Relaxed structures from a DFT study of the gas-phase ligand exchange WF6 + AlI3 → WF5I + AlFI2

They can include metastable forms and fragments. Learned potentials proposed many of the starting structures.

A free molecule (5 F, 1 I and 1 W atoms, singlet), relaxed in ωB97X-D3(BJ):
7
pbc="F F F"
W -0.048 -0.022 0.056
F 1.306 0.041 1.296
F -1.468 -0.116 -1.106
F -1.193 -0.548 1.414
F -0.478 1.723 0.44
F 0.318 -1.795 -0.253
I 1.564 0.718 -1.846

The reactants' complex (1 Al, 6 F, 3 I and 1 W atoms, singlet), relaxed in ωB97X-D3(BJ):
11
pbc="F F F"
W 0.061 0.072 -1.485
F -1.663 -0.137 -2.048
F 0.27 -1.739 -1.502
F 1.722 0.266 -0.769
F -0.618 -0.102 0.31
F 0.682 0.233 -3.178
F -0.222 1.866 -1.34
Al -0.14 -0.116 2.248
I 1.425 -2.006 2.178
I 0.833 2.136 2.353
I -2.35 -0.473 3.232
